Relaxed structures: R3m GeTe(11-20) on Fd-3m MgSc2S4(110)

3 cells of GeTe(11-20) on 1 of MgSc2S4(110), with [1-102] along [1-10]; the film is strained by +4.0% and −1.1% in the plane and −0.4% along its normal. The learned potential PET-MAD placed the film on the substrate, for up to three pairs of terminations. DFT then relaxed up to 6 Å on each side of the interface, with the rest of the substrate held and the rest of the film rigid, and the same atoms of each slab alone.

The interface (33 Ge, 10 Mg, 40 S, 20 Sc and 33 Te atoms), relaxed in r2SCAN+rVV10:
136
Lattice="7.5195 0 0 0 10.6342 0 0 0 56" pbc="T T F"
S 3.776 6.367 7.261
S 3.757 1.553 7.598
Sc 3.76 4.106 7.781
Mg 3.76 7.926 9.091
S 1.801 9.395 9.337
S 5.714 9.401 9.342
Sc 2.06 1.17 9.439
Sc 5.458 1.175 9.439
S 1.918 3.827 9.393
S 5.599 3.829 9.399
Mg -0.001 5.178 9.665
S 0.001 1.29 10.991
Sc 0 9.346 11.104
S 3.757 1.477 11.212
Sc 3.76 4.069 11.291
S 3.759 6.582 11.313
S 7.518 6.778 11.351
Mg 3.76 0 13.101
Mg 0 2.659 13.101
S 1.991 4.066 13.101
S 5.529 4.066 13.101
Sc 1.88 6.646 13.101
Sc 5.64 6.646 13.101
S 1.769 9.226 13.101
S 5.751 9.226 13.101
S 3.76 6.568 14.87
S 0 6.725 14.87
Sc 3.76 3.988 14.981
Sc 0 9.305 14.981
S 0 1.251 15.092
S 3.76 1.408 15.092
Sc 1.88 1.329 16.861
Sc 5.64 1.329 16.861
S 1.991 3.909 16.861
S 5.529 3.909 16.861
Mg 0 5.317 16.861
Mg 3.76 7.976 16.861
S 1.769 9.383 16.861
S 5.751 9.383 16.861
S 0 1.251 18.63
S 3.76 1.408 18.63
Sc 3.76 3.988 18.741
Sc 0 9.305 18.741
S 3.76 6.568 18.852
S 0 6.725 18.852
S 1.942 4.077 20.547
Mg 3.788 10.494 20.506
Mg 7.493 2.626 20.646
S 5.522 4.073 20.58
Sc 1.88 6.668 20.62
Sc 5.645 6.672 20.638
S 1.754 9.205 20.63
S 5.826 9.215 20.691
S 3.685 1.376 22.434
Sc 3.694 4 22.358
S 3.765 6.56 22.431
S 0.015 6.695 22.419
S 7.487 1.208 22.659
Sc 0.11 9.243 22.68
S 5.519 3.655 24.094
Sc 5.441 1.155 24.201
Sc 1.959 1.253 24.19
S 1.841 3.919 24.226
Mg 7.259 5.319 24.415
Mg 4.04 8.033 24.474
S 1.968 9.419 24.453
S 5.971 9.453 24.536
Sc 3.753 4.205 25.832
S 5.411 6.244 25.886
S 3.656 1.631 26.036
Te 7.117 2.022 27.72
Te 1.91 5.737 27.654
Ge 6.789 7.188 27.674
Ge 2.487 0.329 27.847
Te 4.555 9.217 27.866
Ge 5.012 3.603 28.206
Ge 1.067 3.967 29.645
Ge 6.146 0.274 29.722
Ge 3.408 7.519 29.69
Te 3.346 2.142 29.816
Te 5.795 5.616 29.81
Te 0.827 9.162 29.85
Te 2.058 5.663 31.91
Ge 7.478 7.481 31.936
Te 4.562 9.188 31.918
Ge 2.369 0.204 31.999
Te 7.099 2.147 31.963
Ge 4.916 3.804 32.142
Ge 6.169 0.483 33.999
Te 3.333 2.127 34.001
Ge 1.156 4.027 33.999
Te 5.84 5.672 34.001
Ge 3.662 7.572 33.999
Te 0.827 9.217 34.001
Ge 2.409 0.483 36.079
Te 7.093 2.127 36.082
Ge 4.916 4.027 36.079
Te 2.08 5.672 36.082
Ge 7.422 7.572 36.079
Te 4.587 9.217 36.082
Ge 6.169 0.483 38.16
Te 3.333 2.127 38.162
Ge 1.156 4.027 38.16
Te 5.84 5.672 38.162
Ge 3.662 7.572 38.16
Te 0.827 9.217 38.162
Ge 2.409 0.483 40.24
Te 7.093 2.127 40.243
Ge 4.916 4.027 40.24
Te 2.08 5.672 40.243
Ge 7.422 7.572 40.24
Te 4.587 9.217 40.243
Ge 6.169 0.483 42.321
Te 3.333 2.127 42.323
Ge 1.156 4.027 42.321
Te 5.84 5.672 42.323
Ge 3.662 7.572 42.321
Te 0.827 9.217 42.323
Ge 2.44 0.32 44.297
Ge 4.947 3.865 44.297
Ge 7.453 7.409 44.297
Te 7.071 2.144 44.382
Te 2.058 5.688 44.382
Te 4.565 9.233 44.382
Te 3.286 2.086 46.597
Te 5.793 5.63 46.597
Te 0.78 9.175 46.597
Ge 6.002 0.321 46.766
Ge 0.988 3.866 46.766
Ge 3.495 7.41 46.766
Ge 2.317 0.15 48.395
Ge 4.824 3.695 48.395
Ge 7.33 7.239 48.395
Te 7.034 2.131 48.624
Te 2.021 5.676 48.624
Te 4.527 9.221 48.624

The strained slab of R3m GeTe(11-20) alone (33 Ge and 33 Te atoms), relaxed in r2SCAN+rVV10:
66
Lattice="7.5195 0 0 0 10.6342 0 0 0 34.56" pbc="T T F"
Te 6.999 2.124 6.877
Te 1.986 5.668 6.876
Te 4.493 9.213 6.877
Ge 2.299 0.104 7.087
Ge 4.806 3.649 7.087
Ge 7.312 7.193 7.087
Ge 5.973 0.292 8.723
Ge 0.96 3.837 8.722
Ge 3.466 7.381 8.722
Te 3.24 2.059 8.88
Te 5.747 5.604 8.881
Te 0.734 9.148 8.881
Te 7.037 2.144 11.066
Te 2.024 5.688 11.066
Te 4.531 9.233 11.066
Ge 2.419 0.306 11.171
Ge 4.925 3.851 11.172
Ge 7.431 7.396 11.172
Ge 6.134 0.48 13.122
Te 3.298 2.125 13.124
Ge 1.121 4.025 13.122
Te 5.805 5.67 13.124
Ge 3.627 7.57 13.122
Te 0.792 9.214 13.124
Ge 2.374 0.48 15.202
Te 7.058 2.125 15.204
Ge 4.88 4.025 15.202
Te 2.045 5.67 15.204
Ge 7.387 7.57 15.202
Te 4.551 9.214 15.204
Ge 6.134 0.48 17.282
Te 3.298 2.125 17.285
Ge 1.121 4.025 17.282
Te 5.805 5.67 17.285
Ge 3.627 7.57 17.282
Te 0.792 9.214 17.285
Ge 2.374 0.48 19.363
Te 7.058 2.125 19.365
Ge 4.88 4.025 19.363
Te 2.045 5.67 19.365
Ge 7.387 7.57 19.363
Te 4.551 9.214 19.365
Ge 6.134 0.48 21.443
Te 3.298 2.125 21.446
Ge 1.121 4.025 21.443
Te 5.805 5.67 21.446
Ge 3.627 7.57 21.443
Te 0.792 9.214 21.446
Ge 2.405 0.318 23.419
Ge 4.911 3.862 23.419
Ge 7.418 7.407 23.419
Te 7.036 2.141 23.504
Te 2.023 5.686 23.504
Te 4.529 9.231 23.504
Te 3.251 2.083 25.72
Te 5.757 5.628 25.72
Te 0.744 9.173 25.72
Ge 5.966 0.319 25.889
Ge 0.953 3.864 25.889
Ge 3.46 7.408 25.889
Ge 2.282 0.148 27.518
Ge 4.788 3.693 27.518
Ge 7.295 7.237 27.518
Te 6.999 2.129 27.747
Te 1.985 5.674 27.747
Te 4.492 9.219 27.747
